Relaxed structures: Al3Tl on amorphous HfO2

The learned potential PET-MAD made the oxide and the electrode by melting and quenching. DFT then relaxed the atoms toward forces of 0.1 eV/Å.

A periodic stack of oxide and electrode (Al47Hf42O84Tl15), relaxed in r2SCAN:
188
Lattice="10.5 0 0 0 10.5 0 0 0 27.1097" pbc="T T T"
O 9.811 0.302 0.125
O 7.053 1.122 0.108
O 3.642 4.025 0.051
Hf 2.923 2.078 0.28
O 8.591 3.556 0.526
O 1.701 6.009 0.508
Hf 6.013 7.141 0.533
Hf 6.591 3.033 0.703
Hf 5.525 10.495 0.718
O 1.446 8.614 0.974
O 4.329 8.804 0.982
O 4.194 6.385 1.06
O 6.984 8.94 1.093
O 9.794 5.643 1.213
O 4.766 1.924 1.393
O 9.52 8.415 1.368
O 2.181 0.671 1.588
Hf 0.043 3.76 1.618
Hf 0.208 10.178 1.801
O 2.117 3.218 1.935
O 7.331 6.426 1.92
Hf 0.517 7.027 2.053
O 5.593 4.28 2.185
Hf 3.641 4.741 2.186
O 10.382 1.833 2.331
O 7.189 2.442 2.667
O 5.573 10.485 2.733
O 8.825 10.295 2.842
Hf 7.958 8.31 2.915
O 0.993 5.167 3.087
O 2.365 7.687 3.22
Hf 4.063 9.085 3.195
Hf 2.088 1.648 3.444
Hf 7.246 4.797 3.398
O 5.718 8.025 3.495
O 9.14 3.875 3.598
Hf 8.793 1.591 3.716
Hf 5.436 1.854 3.733
O 9.673 7.339 3.676
O 3.666 3.074 3.831
O 0.98 10.326 3.789
O 3.912 5.663 3.973
O 3.679 0.462 4.145
O 7.418 6.361 4.593
O 0.865 2.533 4.735
O 6.044 3.919 4.729
O 7.027 1.151 4.846
Hf 0.407 4.391 4.856
O 7.832 8.819 4.924
Hf 2.607 6.946 5.101
O 3.845 8.563 5.245
O 9.42 0.756 5.472
Hf 5.933 7.622 5.538
Hf 4.22 4.2 5.562
O 2.142 4.991 5.674
O 0.825 7.886 5.661
Hf 0.479 9.936 5.746
Hf 9.106 7.301 5.778
O 4.68 2.065 5.934
O 9.706 5.341 6.17
O 5.873 9.503 6.332
Hf 4.131 0.111 6.393
O 2.104 0.345 6.4
O 4.5 6.227 6.377
Hf 7.697 10.47 6.381
O 9.345 9.117 6.89
O 7.371 7.169 6.965
Al 5.683 2.099 7.643
Al 9.945 5.169 7.986
Al 1.62 0.669 8.229
Al 4.281 6.179 8.284
Al 10.007 9.521 8.65
Al 7.368 6.718 8.711
Al 6.094 4.336 8.934
Al 0.649 3.027 8.978
Tl 8.26 1.408 9.111
Al 3.489 3.377 9.169
Al 1.801 5.621 9.23
Al 4.106 0.591 9.281
Tl 5.194 8.609 9.586
Al 9.865 7.055 9.798
Tl 2.077 8.512 9.844
Al 8.571 4.45 10.066
Al 7.9 8.941 10.248
Al 5.759 2.192 10.582
Al 1.925 1.233 10.91
Tl 4.644 5.781 11.28
Al 9.858 2.462 11.402
Al 1.681 3.914 11.477
Al 10.21 10.194 11.537
Al 9.081 7.692 12.39
Tl 7.494 1.007 12.657
Tl 3.968 2.438 12.775
Tl 8.419 4.812 13.171
Tl 4.055 9.054 13.222
Al 1.764 0.248 13.445
Tl 1.959 5.971 13.499
Tl 6.943 8.632 14.13
Al 9.845 9.604 14.106
Tl 10.196 2.4 14.257
Tl 5.544 5.85 14.3
Al 9.924 6.825 14.85
Al 1.7 8.528 14.996
Tl 6.582 2.959 15.234
Al 3.379 4.128 15.288
Al 3.621 1.284 15.362
Al 0.602 4.512 15.822
Al 8.562 0.693 15.945
Al 1.126 0.592 16.189
Al 3.502 6.876 16.179
Al 5.91 10.486 16.173
Al 9.915 8.895 16.761
Tl 7.945 6.287 17.03
Al 3.433 9.586 17.097
Al 1.067 6.748 17.337
Al 2.361 3.039 17.691
Al 4.739 4.825 17.708
Al 5.506 7.849 17.653
Al 10.153 2.028 17.942
Al 4.986 2.114 17.968
Al 7.577 1.14 18.438
Al 7.373 3.832 18.476
Al 10.361 4.597 18.484
Al 7.821 8.894 18.737
Al 1.701 0.117 18.895
Al 5.327 10.142 19.051
Al 0.23 8.423 19.274
Tl 3.194 7.405 19.377
Al 9.62 0.346 20.137
O 7.27 4.561 20.173
O 2.544 0.908 20.321
Hf 1.28 2.536 20.529
O 7.521 8.143 20.479
Hf 8.459 6.315 20.572
O 10.237 7.46 20.726
O 5.339 10.197 20.92
O 1.928 4.355 21.133
O 10.078 1.814 21.321
O 4.746 3.015 21.682
Hf 1.156 6.184 21.669
Hf 3.971 1.007 21.761
O 9.053 10.056 21.879
Hf 6.446 4.139 21.969
O 9.726 5.423 21.957
Hf 6.878 9.31 22.015
O 7.126 6.035 22.236
O 2.391 2.182 22.509
O 3.151 6.167 22.473
O 7.975 3.224 22.8
Hf 3.197 4.063 22.795
O 3.123 9.799 22.837
O 7.024 0.607 23.025
Hf 8.961 1.377 22.976
O 1.204 7.799 23.069
O 5.418 8.154 23.097
O 8.083 8.246 23.429
Hf 10.088 8.932 23.47
O 5.206 4.816 23.571
O 1.135 4.907 23.616
Hf 3.334 7.841 23.554
Hf 9.499 4.59 23.742
O 4.663 1.145 23.776
O 0.213 0.301 23.918
Hf 6.758 6.911 24.133
O 10.012 2.766 24.238
Hf 3.073 0.28 24.638
O 7.828 5.249 24.724
O 3.123 3.726 24.803
Hf 6.343 1.019 25.004
O 8.462 0.812 25.055
O 2.771 6.487 25.282
O 9.811 8.702 25.374
O 3.113 8.932 25.36
Hf 4.904 4.636 25.577
O 10.141 5.35 25.591
O 5.292 6.748 25.621
Hf 10.381 1.478 25.709
O 6 2.934 25.731
Hf 1.625 4.904 25.697
O 6.413 9.661 25.785
O 1.822 1.11 25.915
O 4.301 0.787 26.289
O 7.717 7.342 26.306
Hf 8.378 9.387 26.562
O 0.8 3.169 26.844
Hf 8.499 5.493 26.771
O 6.447 5.032 27.026
Hf 2.875 7.643 27.056

A periodic stack of oxide and electrode (Al47Hf42O84Tl15), relaxed in r2SCAN:
188
Lattice="10.5 0 0 0 10.5 0 0 0 27.2902" pbc="T T T"
O 5.536 3.402 0.054
O 10.434 2.052 0.181
Hf 1.249 0.22 0.339
O 7.269 9.159 0.308
Hf 7.651 3.597 0.501
O 9.378 7.358 0.454
Hf 4.818 5.656 0.626
O 3.207 7.143 0.639
O 6.958 5.467 0.795
Hf 1.108 7.179 0.999
Hf 3.819 2.756 1.349
O 4.969 0.899 1.372
O 7.373 1.568 1.37
Hf 7.585 7.347 1.585
O 5.546 7.358 1.58
O 2.59 10.049 1.785
O 1.856 3.159 1.926
Hf 4.323 9.028 1.916
O 8.864 3.604 2.077
Hf 9.363 1.551 2.234
O 4.476 4.561 2.231
O 0.476 0.446 2.267
O 1.031 5.809 2.525
O 0.308 8.298 2.548
Hf 6.116 1.238 3.156
O 4.345 2.369 3.305
O 8.306 6.045 3.26
O 3.104 8.147 3.279
O 7.496 8.392 3.254
O 8.147 0.547 3.486
O 5.194 9.895 3.493
O 6.734 3.137 3.628
Hf 1.346 3.98 3.732
Hf 1.525 9.685 3.652
O 10.059 2.532 3.876
Hf 10.275 6.926 3.998
Hf 8.512 4.072 4.158
Hf 5.028 4.229 4.258
O 5.113 6.361 4.29
O 2.954 4.887 4.569
O 10.33 5.005 4.684
Hf 3.157 6.937 4.828
Hf 7.005 6.947 4.78
O 10.377 10.322 4.804
O 2.869 0.095 4.982
O 1.284 7.761 4.956
Hf 8.239 9.708 5.011
O 1.601 2.654 5.249
O 6.311 0.827 5.27
O 6.993 4.959 5.306
O 8.945 7.777 5.275
Hf 4.728 9.803 5.571
O 6.552 8.701 5.719
Hf 10.254 1.555 5.833
O 8.558 2.863 5.941
O 4.821 3.096 5.934
O 3.929 8.09 6.153
Hf 6.636 2.409 6.534
Hf 2.814 1.753 6.583
O 8.658 0.305 6.7
O 4.335 0.468 7.191
O 1.083 1.173 7.236
Al 7.881 0.128 8.34
Tl 7.726 5.592 8.648
Al 5.326 0.851 8.699
Tl 0.623 4.859 8.705
Tl 5.649 7.964 8.659
Al 5.871 3.515 9.228
Al 3.092 2.851 9.386
Tl 1.003 8.102 9.556
Tl 3.961 5.52 10.138
Al 8.66 9.075 10.281
Al 7.712 1.703 10.41
Tl 3.005 10.415 10.53
Al 6.05 9.899 10.847
Tl 0.136 0.597 11.003
Al 9.37 5.283 11.075
Al 1.117 3.378 11.213
Al 6.89 7.006 11.304
Al 4.988 2.091 11.372
Al 1.456 6.185 11.645
Al 6.851 4.191 11.684
Al 4.043 7.933 11.69
Al 9.15 2.869 12.358
Al 9.39 7.604 12.482
Al 8.024 10.411 12.701
Tl 3.204 3.856 13.097
Al 5.106 0.185 13.288
Al 5.326 5.902 13.323
Tl 1.329 8.458 13.664
Al 6.903 2.431 13.808
Al 10.479 4.959 13.778
Al 7.034 7.996 13.968
Tl 1.908 1.012 14.15
Tl 4.159 8.321 14.799
Al 9.694 2.517 14.917
Al 9.168 6.872 15.152
Tl 9.764 10.135 15.262
Al 6.863 10.417 15.275
Al 1.592 3.68 15.638
Al 6.705 5.235 15.589
Tl 4.521 2.087 15.661
Al 3.934 5.301 15.669
Al 1.361 6.421 15.822
Al 7.436 2.344 16.484
Al 9.081 4.676 16.82
Al 7.212 8.049 16.773
Tl 1.647 9.855 17.61
Al 10.077 7.532 17.708
Al 4.403 8.908 17.651
Al 2.437 2.313 17.824
Al 5.321 6.304 17.938
Al 6.54 10.455 18.068
Tl 10.236 1.733 18.184
Al 0.929 4.766 18.182
Al 2.452 7.17 18.419
Al 6.725 3.883 18.569
Al 4.85 1.911 18.816
Al 3.645 4.522 18.838
Al 7.814 6.294 19.032
Al 8.492 8.984 19.234
Al 7.923 1.597 19.646
Al 9.245 4.17 19.855
Al 5.866 8.158 19.885
O 2.068 7.415 20.187
O 4.306 1.809 20.558
O 1.51 0.123 20.687
O 3.596 4.974 20.675
Hf 1.614 5.537 20.934
O 9.152 8.959 20.984
O 1.343 3.364 21.239
Hf 0.896 8.826 21.24
Hf 5.43 5.504 21.303
O 7.931 1.153 21.44
Hf 2.444 1.673 21.363
O 5.062 7.748 21.5
O 6.229 3.629 21.707
O 9.352 4.035 21.686
Hf 8.694 6.901 21.674
O 0.162 6.824 21.766
Hf 5.853 1.533 21.879
O 6.206 10.085 22.464
O 7.208 5.755 22.56
O 2.346 8.719 22.647
Hf 8.323 9.956 22.721
O 3.966 0.804 22.829
Hf 4.393 9.195 22.921
O 1.885 5.112 22.981
O 10.428 9.573 23.019
Hf 7.858 3.78 23.091
O 7.824 8.055 23.141
Hf 0.484 3.571 23.168
O 1.717 1.895 23.269
O 4.655 5.657 23.28
O 6.654 2.147 23.66
O 9.397 2.423 23.948
O 9.543 5.064 23.958
Hf 6.343 6.581 24.291
Hf 3.101 5.21 24.547
O 5.195 8.267 24.482
Hf 1.214 8.952 24.468
O 3.907 3.235 24.607
O 6.87 4.54 24.802
O 3.165 9.761 24.814
O 8.444 10.279 24.817
Hf 2.912 1.345 24.87
O 2.389 7.11 24.858
O 1.354 3.733 25.168
O 10.202 7.803 25.179
Hf 5.738 2.898 25.283
O 0.947 0.485 25.357
O 4.986 1.056 25.689
Hf 9.449 1.408 25.677
Hf 9.507 5.87 25.736
O 7.747 6.955 25.703
O 4.76 6.196 25.873
Hf 3.699 8.106 26.079
Hf 8.751 8.787 26.245
O 7.517 1.948 26.258
O 9.179 4.089 26.615
O 1.638 8.826 26.832
O 0.728 5.719 26.943
O 2.59 1.743 27.012
Hf 6.191 0.393 27.178
Hf 1.21 3.75 27.176
O 4.743 9.371 27.204
O 9.719 10.262 27.15
O 3.135 4.392 27.252

A periodic stack of oxide and electrode (Al47Hf42O84Tl15), relaxed in r2SCAN:
188
Lattice="10.5 0 0 0 10.5 0 0 0 26.8987" pbc="T T T"
Hf 8.309 9.417 0.027
Hf 8.009 4.53 0.137
Hf 3.285 3.939 0.198
Hf 5.448 6.762 0.259
Hf 2.933 8.968 0.289
O 4.473 10.417 0.525
O 9.653 8.017 0.656
O 6.623 8.468 0.716
O 6.983 0.578 0.813
O 4.716 2.575 0.834
O 1.851 0.13 0.89
O 1.607 5.225 0.992
O 6.881 5.765 1.378
O 1.985 2.659 1.478
O 9.483 5.093 1.504
O 4.085 7.639 1.462
O 1.593 7.771 1.46
O 10.113 2.191 1.739
O 7.435 3.337 1.94
O 4.095 4.842 1.91
Hf 5.751 9.884 2.053
O 8.816 9.89 2.093
Hf 8.352 1.395 2.257
Hf 0.417 3.971 2.346
Hf 2.452 0.932 2.713
Hf 5.365 3.166 2.668
Hf 2.786 6.411 2.655
Hf 10.304 8.433 2.696
O 3.878 10.029 3.064
O 6.343 1.2 3.154
Hf 7.874 5.333 3.229
O 1.037 10.02 3.196
O 8.928 7.067 3.428
O 1.81 4.652 3.631
O 3.801 2.381 3.688
O 9.356 4.044 3.921
O 5.941 4.58 3.925
O 1.21 7.095 3.852
O 6.197 9.176 3.896
O 4.03 7.079 4.14
O 8.846 1.226 4.207
O 1.375 1.705 4.298
O 9.815 9.058 4.748
Hf 7.105 0.266 5.009
O 7.222 6.24 5.024
Hf 4.294 9.06 4.954
Hf 2.599 3.131 5.231
Hf 0.734 10.396 5.187
Hf 5.227 5.794 5.529
Hf 1.266 5.853 5.476
Hf 8.63 7.583 5.54
Hf 9.384 2.807 5.632
O 3.326 4.961 5.622
O 2.481 9.631 5.595
O 5.242 0.323 5.835
O 0.763 3.857 5.86
O 7.275 2.061 6.022
O 10.107 6.521 6.196
O 5.225 7.785 6.295
O 7.583 9.245 6.269
O 10.351 1.206 6.543
O 3.336 2.241 6.869
O 5.608 4.207 6.86
Hf 5.494 2.076 7.084
Al 6.407 8.524 7.499
Tl 2.478 6.906 8.064
Al 8.999 4.16 8.192
Al 10.117 1.628 8.328
Al 2.821 2.3 8.65
Al 6.154 4.525 8.603
Al 7.834 6.615 8.63
Tl 10.34 8.407 9.046
Al 7.491 2.111 9.168
Tl 2.976 9.697 9.429
Al 5.997 10.322 9.4
Al 0.87 3.981 9.583
Al 5.208 6.983 9.57
Al 3.533 4.808 9.733
Al 4.959 2.475 10.217
Al 8.879 0.068 10.274
Al 1.1 1.232 10.554
Al 9.385 5.63 10.577
Al 1.553 6.519 10.83
Al 7.512 8.09 10.921
Al 9.359 2.857 11.154
Al 6.925 4.488 11.401
Al 4.91 8.692 11.626
Al 6.954 1.456 11.839
Al 2.838 3.43 11.948
Al 3.809 6.35 12.488
Tl 9.979 8.479 12.546
Al 2.247 8.666 12.462
Tl 3.755 0.781 12.624
Al 6.516 6.654 13.128
Al 7.001 9.541 13.22
Tl 5.126 3.798 13.725
Tl 0.945 1.855 13.823
Tl 8.468 2.765 13.865
Tl 9.437 5.803 14.008
Al 4.271 8.635 14.228
Tl 1.848 5.059 14.303
Tl 9.265 10.167 15.027
Al 2.005 9.846 15.147
Tl 5.85 0.941 15.288
Al 4.364 6.184 15.284
Al 6.905 5.264 15.437
Al 6.58 8.116 15.467
Al 0.422 7.758 16.074
Al 8.589 3.472 16.508
Al 8.455 7.001 16.967
Al 4.541 9.078 17.002
Tl 4.508 3.53 17.111
Al 2.869 1.041 17.287
Al 10.459 5.164 17.596
Al 5.637 6.294 17.747
Tl 8.21 0.789 17.867
Al 1.926 9.045 17.869
Tl 2.591 6.184 17.985
Al 9.752 8.719 18.449
Al 5.304 0.731 18.508
Al 0.496 0.855 18.493
Al 1.963 3.367 18.517
Al 6.845 8.742 18.567
Al 6.696 3.11 18.929
Al 8.003 5.422 18.953
Al 9.608 3.174 19.143
Hf 4.14 8.22 19.734
O 10.16 7.865 20.041
O 4.959 0.849 20.309
O 0.892 0.999 20.338
O 2.706 3.248 20.295
O 6.245 8.373 20.305
O 2.932 9.522 20.73
Hf 2.964 1.166 20.758
O 6.591 3.004 20.806
O 8.082 5.665 20.84
Hf 0.823 9.404 20.829
O 9.531 3.077 20.992
O 4.463 6.606 21.122
Hf 3.061 5.055 21.232
O 9.543 10.159 21.528
O 1.286 5.664 21.575
Hf 10.033 6.609 21.599
Hf 6.446 6.905 21.644
Hf 5.907 1.433 22.045
Hf 7.908 3.764 22.139
Hf 10.215 1.536 22.211
O 7.955 1.286 22.439
O 8.278 7.734 22.44
O 3.891 1.764 22.46
O 1.561 0.366 22.555
O 0.468 8.185 22.583
O 6.152 9.997 22.73
O 3.9 4.671 23.003
O 6.852 5.292 23.053
Hf 8.205 9.75 23.068
O 1.196 2.87 23.255
O 9.496 5.491 23.277
O 6.295 2.918 23.455
O 3.046 8.81 23.509
O 9.167 3.009 23.62
O 6.01 7.482 23.598
O 9.761 0.317 23.981
Hf 1.262 9.382 24.044
Hf 4.826 9.062 24.121
Hf 2.787 1.896 24.203
Hf 5.301 4.505 24.348
Hf 8.052 6.622 24.337
Hf 0.239 4.207 24.525
O 4.381 0.454 24.792
O 8.47 8.502 24.962
Hf 8.509 1.736 25.087
O 7.121 0.248 25.191
O 1.664 0.57 25.239
O 1.268 5.726 25.172
O 4.294 2.914 25.283
O 6.742 5.694 25.664
O 1.824 3.075 25.781
O 1.466 8.362 25.846
O 9.262 5.775 25.851
O 4.467 8.199 25.907
O 7.094 2.901 26.078
O 9.788 3.151 26.079
O 4.294 5.375 26.098
Hf 5.524 1.315 26.244
O 9.479 0.617 26.564
Hf 0.532 6.659 26.755
Hf 0.776 1.614 26.887
